Computed properties of Mn2Co3Al (P-3m1)

Mn2Co3Al was derived from Mn2Co3Ga (P-3m1; itself a constructed crystal) by replacing Ga by Al.

Method
PBEsol: plane-wave DFT (VASP), gave the structure
MACE-MPA-0: machine-learned potential, relaxed for itself

Computing times, on virtual CPUs of a shared Intel Xeon server
Method | k-points | One run
PBEsol (VASP) | 9×9×3 | not given
r2SCAN (GPAW) | 9×9×3 | 7.9 min on 8 CPUs
MACE-MPA-0 | n/a | under 1 s on 1 CPU
PBEsol+DMFT (w2dynamics) | 10×10×4 | not given
One run is the wall time to compute the 12-atom cell from scratch, at fixed geometry with those k-points, plus any analysis of its bands, orbitals and charges, which differs between methods. DMFT's k-points and times are for primitive cells, which can have fewer atoms, and one run covers its bands and all the iterations of its loop.

The formation energy's elemental references include antiferromagnetic fcc Mn. The density of states is a broadened average over interpolated bands, and can be 20% or more from the value at the Fermi level itself. The spins were started parallel, and another order may lie lower.

Properties
Property | PBEsol | MACE-MPA-0
Formation energy (eV/atom) | −0.231 | −0.266
Spin moment per atom (μB) | 1.33 | n/a
Volume per atom (Å³) | 11.10 | 11.75
Bulk modulus (GPa) | n/a | 174
Density of states within 0.4 eV of E_F (states/eV per atom) | 0.69 | n/a

It has no band gap in PBEsol, and the states at the Fermi level are mainly Co d and Mn d. In Quantum ESPRESSO, PBEsol gives a density of states within 0.4 eV of E_F of 0.76 states/eV per atom. Dynamical mean-field theory (PBEsol+DMFT in w2dynamics; U = 7.3 eV and J = 0.88 eV on Co d; U = 6 eV and J = 0.76 eV on Mn d) describes the paramagnet at 600 K. Such results depend on U and J. The paramagnet is a bad metal, in which d electrons of Mn scatter too strongly to form quasiparticles, so it has no mass enhancement. It has unscreened d moments of up to 3.2 μB.

Stability
At 0 K, MACE-MPA-0 finds no imaginary vibration in a supercell of 48 atoms.

Structure
The crystal is trigonal (P-3m1). Its primitive cell in POSCAR format:
Mn2Co3Al
1.0
3.9722 0 0
-1.9861 3.44 0
0 0 9.7479
Mn Co Al
4 6 2
Direct
0 0 0
0 0 0.5
0.3333 0.6667 0.1683
0.6667 0.3333 0.8317
0 0 0.2461
0 0 0.7539
0.3333 0.6667 0.4174
0.6667 0.3333 0.5826
0.3333 0.6667 0.9196
0.6667 0.3333 0.0804
0.3333 0.6667 0.6668
0.6667 0.3333 0.3332